Relaxed surfaces of AlFe3Ti3Sb3 (Imm2)

Miller indices refer to the conventional cell with roughly a = 4.3 Å, b = 12.8 Å, c = 6.0 Å. A slab's termination, or an adsorbate's site, needn't be the most stable one. Unless it was free, the lattice is the bulk crystal's, which may come from another functional.

A (011) slab (3 Al, 9 Fe, 9 Sb and 9 Ti atoms), relaxed in r2SCAN with the first 13 atoms held:
30
Lattice="4.1792 0 0 2.0896 6.965 0 0 0 30.4657" pbc="T T F"
Sb 2.09 1.929 12.13
Fe 2.09 4.41 12.843
Ti 4.179 0.072 13.184
Al 4.179 2.698 13.706
Sb 4.179 5.374 14.161
Fe 2.09 0.966 14.525
Ti 2.09 3.401 15.145
Sb 4.179 1.412 16.095
Fe 4.179 4.001 16.372
Ti 4.179 6.584 16.807
Sb 2.09 4.611 17.623
Fe 4.179 0.127 18.336
Ti 4.179 2.755 18.677
Fe 2.09 0.508 7.705
Al 2.09 5.927 7.866
Sb 4.179 2.008 8.171
Fe 4.179 4.856 9.127
Ti 2.09 3.352 9.371
Ti 2.09 0.41 9.637
Sb 2.09 5.787 10.686
Fe 4.179 1.436 10.875
Ti 4.179 3.901 11.334
Al 4.179 5.361 19.247
Sb 2.09 1.086 19.574
Fe 2.09 3.619 19.999
Ti 2.09 6.123 20.68
Sb 4.179 4.135 21.657
Fe 4.179 6.826 21.806
Ti 2.09 2.186 22.196
Sb 4.179 0.492 23.16

A (110) slab (6 Al, 18 Fe, 18 Sb and 18 Ti atoms), relaxed in r2SCAN:
60
Lattice="6.1128 0 0 0 13.1963 0 0 0 26.5922" pbc="T T F"
Sb 1.496 7.198 7.292
Ti 1.498 0.644 7.669
Al 4.694 0.568 7.675
Al 4.177 7.012 7.951
Fe 0.035 2.344 8.211
Fe 2.929 9.096 8.255
Sb 4.597 4.407 8.628
Sb 1.425 11.152 8.644
Ti 1.532 4.511 8.862
Ti 4.474 11.063 8.881
Fe 0.043 6.454 9.146
Fe 3.06 13.122 9.181
Ti 1.675 8.515 9.927
Ti 4.788 1.884 10.028
Sb 1.666 1.907 10.144
Sb 4.691 8.522 10.143
Fe 3.044 3.992 10.698
Fe 6.059 10.578 10.697
Ti 4.644 5.869 11.188
Ti 1.568 12.477 11.239
Sb 1.416 5.956 11.261
Sb 4.47 12.53 11.274
Fe 0.036 1.105 12.045
Fe 3.111 7.701 12.036
Sb 4.718 3.178 12.585
Ti 1.486 3.263 12.628
Sb 1.653 9.767 12.551
Ti 4.539 9.844 12.652
Al 3.143 5.291 13.276
Fe 6.069 5.279 13.286
Al 0.086 11.856 13.316
Fe 3.013 11.868 13.306
Ti 1.483 7.303 13.94
Ti 4.543 0.688 13.964
Sb 1.661 0.774 14.007
Sb 4.71 7.38 14.042
Fe 3.093 2.846 14.548
Fe 0.055 9.446 14.556
Sb 1.413 4.617 15.318
Sb 4.473 11.192 15.331
Ti 4.624 4.671 15.353
Ti 1.587 11.278 15.404
Fe 3.003 6.569 15.895
Fe 6.101 13.155 15.895
Sb 4.723 2.044 16.448
Sb 1.634 8.625 16.449
Ti 1.732 2.067 16.564
Ti 4.732 8.632 16.665
Fe 0.003 4.025 17.412
Fe 3.099 10.694 17.446
Ti 1.418 6.084 17.711
Ti 4.589 12.636 17.73
Sb 4.482 5.995 17.948
Sb 1.54 12.74 17.965
Fe 5.986 8.052 18.337
Fe 3.092 1.607 18.381
Al 1.121 10.136 18.641
Ti 4.555 3.307 18.923
Al 1.638 3.383 18.917
Sb 4.553 9.95 19.3

A (011) slab (6 Al, 18 Fe, 18 Sb and 18 Ti atoms), relaxed in r2SCAN with the first 28 atoms held:
60
Lattice="7.2717 0 0 -2.4019 8.0058 0 0 0 31.1783" pbc="T T F"
Sb 1.247 2.556 12.13
Sb 0.046 6.559 12.13
Fe 3.623 3.269 12.843
Fe 2.423 7.272 12.843
Ti 0.069 0.021 13.184
Ti -1.132 4.024 13.184
Al 2.585 0.775 13.706
Al 1.384 4.778 13.706
Sb 5.147 1.544 14.161
Sb 3.946 5.547 14.161
Fe 0.324 2.279 14.525
Fe -0.877 6.282 14.525
Ti 2.657 2.979 15.145
Ti 1.457 6.982 15.145
Sb 1.353 0.406 16.095
Sb 0.152 4.409 16.095
Fe 3.832 1.15 16.372
Fe 2.631 5.153 16.372
Ti 6.307 1.892 16.807
Ti 5.106 5.895 16.807
Sb 3.817 3.327 17.623
Sb 2.616 7.33 17.623
Fe 0.122 0.037 18.336
Fe -1.079 4.04 18.336
Ti 2.638 0.792 18.677
Ti 1.438 4.794 18.677
Al 5.154 1.546 19.198
Al 3.953 5.549 19.198
Fe -0.102 2.046 7.694
Al 5.052 3.55 7.913
Al 3.746 7.778 7.921
Sb 0.512 4.551 8.079
Sb 2.137 0.675 8.38
Fe 3.644 5.469 9.148
Fe 4.673 1.413 9.225
Ti 2.575 3.249 9.326
Ti 1.48 6.781 9.433
Ti -1.328 6.186 9.454
Ti -0.184 2.093 9.639
Sb 4.975 3.684 10.681
Sb 3.755 7.675 10.695
Fe 0.177 4.456 10.805
Fe 1.318 0.356 10.913
Ti 3.701 1.124 11.289
Ti 2.592 5.145 11.408
Sb 0.439 2.321 19.595
Sb -0.759 6.308 19.606
Fe 2.885 3.007 19.994
Fe 1.672 7.08 19.984
Ti 5.229 3.757 20.673
Ti 4.069 7.76 20.677
Sb 4.055 1.205 21.616
Sb 2.643 5.157 21.587
Fe 6.518 1.966 21.837
Fe 5.201 5.923 21.8
Ti 1.533 2.379 22.236
Ti 0.169 6.865 22.256
Sb -0.669 4.176 23.081
Sb 0.163 0.041 23.311
Fe 2.542 0.665 23.504

A (101) slab (3 Al, 9 Fe, 9 Sb and 9 Ti atoms), relaxed in r2SCAN with the first 13 atoms held:
30
Lattice="7.2717 0 0 -3.5014 6.3731 0 0 0 24.8921" pbc="T T F"
Sb 2.523 4.265 10.642
Sb 5.895 2.002 10.8
Sb -1.084 6.131 10.8
Fe 3.446 2.061 11.618
Fe 0.147 4.012 11.618
Fe 3.708 6.269 11.582
Ti 4.902 4.101 12.442
Ti 1.234 6.271 12.442
Ti 1.113 1.881 12.536
Al 2.387 4.034 13.357
Sb 3.724 6.295 14.092
Sb 3.618 1.787 14.25
Sb -0.176 4.032 14.25
Sb 4.864 4.132 7.574
Sb 1.279 6.253 7.574
Al 1.182 1.998 7.797
Fe 2.41 4.074 8.139
Fe 6.035 1.989 8.219
Fe -1.163 6.247 8.219
Ti 3.547 1.995 9.115
Ti 0.04 4.07 9.115
Ti 3.753 6.345 9.113
Fe 1.152 1.947 15.016
Fe 4.604 4.07 15.085
Fe 1.35 5.994 15.085
Ti 5.949 1.941 15.836
Ti -1.164 6.149 15.836
Ti 2.141 3.619 16.066
Al 3.424 5.788 16.723
Sb 0.92 1.556 17.649

A (031) slab (6 Al, 18 Fe, 18 Sb and 18 Ti atoms), relaxed in r2SCAN with the first 26 atoms held:
60
Lattice="8.3584 0 0 2.0896 11.1015 0 0 0 25.0383" pbc="T T F"
Sb 4.179 4.635 10.541
Sb 8.358 4.635 10.541
Sb 2.09 8.633 10.601
Sb 6.269 8.633 10.601
Sb 2.09 1.099 10.796
Sb 6.269 1.099 10.796
Al 2.09 6.083 11.529
Al 6.269 6.083 11.529
Ti 2.09 10.994 12.302
Ti 6.269 10.994 12.302
Ti 2.09 3.543 12.376
Ti 6.269 3.543 12.376
Ti 4.179 7.406 12.433
Ti 8.358 7.406 12.433
Fe 4.179 4.982 13.099
Fe 8.358 4.982 13.099
Fe 2.09 8.534 13.203
Fe 6.269 8.534 13.203
Fe 2.09 1.091 13.379
Fe 6.269 1.091 13.379
Sb 4.179 2.58 14.047
Sb 8.358 2.58 14.047
Sb 4.179 9.683 13.987
Sb 8.358 9.683 13.987
Sb 2.09 6.147 14.242
Sb 6.269 6.147 14.242
Sb 8.359 7.17 7.337
Al 6.264 0.925 8.144
Al 2.094 0.956 8.131
Ti 2.048 6.02 8.906
Ti 6.311 6.022 8.907
Ti 8.358 9.426 8.925
Ti 4.18 9.525 9.032
Ti 4.18 2.337 9.082
Ti 8.357 2.342 9.061
Fe 2.111 11.039 9.487
Fe 6.247 11.037 9.474
Fe 2.083 3.444 9.775
Fe 6.275 3.444 9.785
Fe 8.359 7.139 9.989
Fe 4.177 7.184 9.998
Al 8.36 0.042 15.013
Ti 2.196 1.307 15.77
Ti 6.163 1.307 15.77
Ti 4.182 4.913 15.838
Ti 8.356 4.905 15.834
Ti 2.092 8.547 15.82
Ti 6.266 8.618 15.772
Fe 8.364 2.413 16.588
Fe 4.101 9.873 16.567
Fe 8.438 9.874 16.565
Fe 4.177 2.442 16.651
Fe 2.091 6.125 16.724
Fe 6.268 6.096 16.72
Al 6.27 11.018 16.984
Sb 8.333 7.417 17.348
Sb 2.068 3.688 17.394
Sb 6.293 3.679 17.396
Sb 4.205 7.416 17.357
Sb 8.357 0.02 17.655

A (021) slab (5 Al, 15 Fe, 15 Sb and 15 Ti atoms), relaxed in r2SCAN with the first 20 atoms held:
50
Lattice="4.1792 0 0 0 17.4969 0 0 0 26.5648" pbc="T T F"
Sb 0 6.979 11.315
Ti 2.09 15.573 11.261
Al 0 4.297 11.723
Fe 2.09 12.983 11.66
Ti 0 1.64 12.052
Sb 2.09 10.439 12.209
Fe 0 16.535 12.553
Sb 0 13.956 12.655
Ti 2.09 5.416 12.869
Fe 2.09 2.909 13.045
Ti 0 8.96 13.447
Sb 2.09 0.366 13.502
Fe 0 6.37 13.846
Al 2.09 15.181 13.91
Ti 2.09 12.524 14.239
Sb 0 3.826 14.395
Fe 2.09 9.922 14.74
Sb 2.09 7.343 14.842
Ti 0 16.3 15.056
Fe 0 13.793 15.231
Al 0 17.408 7.382
Sb 2.09 6.138 7.811
Ti 0 14.873 8.19
Ti 2.09 1.107 8.563
Fe 0 12.003 8.641
Fe 2.09 16.141 8.604
Ti 0 4.664 9.046
Sb 2.09 13.385 9.141
Al 2.09 10.635 9.379
Fe 0 2.009 9.454
Ti 2.09 8.017 9.794
Sb 0 17.061 10.07
Sb 2.09 3.076 10.432
Fe 2.09 5.619 10.416
Fe 0 9.453 10.616
Ti 0 11.966 10.735
Sb 0 10.995 15.555
Ti 2.09 2.301 15.714
Fe 2.09 17.238 15.977
Ti 0 5.979 16.371
Sb 2.09 14.72 16.606
Fe 0 3.327 16.815
Sb 0 0.84 17.017
Ti 2.09 9.514 16.986
Fe 2.09 7.002 17.472
Ti 0 12.914 17.563
Sb 2.09 4.438 17.671
Al 0 8.157 18.063
Fe 0 10.726 18.104
Sb 2.09 11.482 19.139

A (112) slab (5 Al, 15 Fe, 15 Sb and 15 Ti atoms), relaxed in r2SCAN with the first 17 atoms held:
50
Lattice="7.2717 0 0 -2.3005 9.0838 0 0 0 26.136" pbc="T T F"
Sb -0.046 2.835 11.288
Fe 1.139 5.046 11.396
Al 5.888 0.465 11.466
Ti 2.314 7.245 11.525
Ti -1.336 5.375 12.191
Sb 3.326 0.802 12.293
Fe 4.849 2.972 12.287
Fe 0.877 1.167 13.028
Ti 2.333 3.367 13.015
Sb 4.819 7.809 13.146
Sb 1.155 6.023 13.708
Fe 2.34 8.234 13.817
Ti 5.815 1.349 13.945
Al -0.183 3.653 13.887
Ti -0.135 8.563 14.611
Sb 4.527 3.99 14.714
Fe -1.222 6.16 14.707
Al 2.414 5.767 7.237
Sb 6.016 3.547 7.546
Fe 0.099 5.767 7.643
Ti 0.887 8.112 7.8
Sb 2.286 1.682 8.31
Fe 3.583 3.976 8.255
Ti 4.916 5.967 8.527
Sb 3.581 8.52 8.866
Fe -0.2 1.732 9.048
Ti 1.101 4.245 9.078
Ti 4.732 2.202 9.759
Fe 1.229 8.965 9.858
Sb -0.051 6.727 10.011
Ti 1.1 0.192 10.554
Sb 3.548 4.715 10.714
Fe 4.747 7.055 10.696
Fe 2.066 4.303 15.424
Ti 3.424 6.566 15.422
Sb 1.092 1.9 15.592
Sb 4.599 0.213 16.036
Fe 5.869 2.336 16.252
Ti -0.291 4.479 16.432
Al 0.877 6.833 16.414
Ti 3.441 2.707 17.031
Fe 2.363 0.109 17.189
Sb -1.773 7.164 17.245
Ti 6.904 0.756 17.75
Fe 2.881 7.68 17.752
Sb 2.336 5.108 18.015
Fe -0.174 5.604 18.506
Al 4.218 0.65 18.793
Sb 5.709 3.09 18.799
Ti 0.596 7.278 19.052
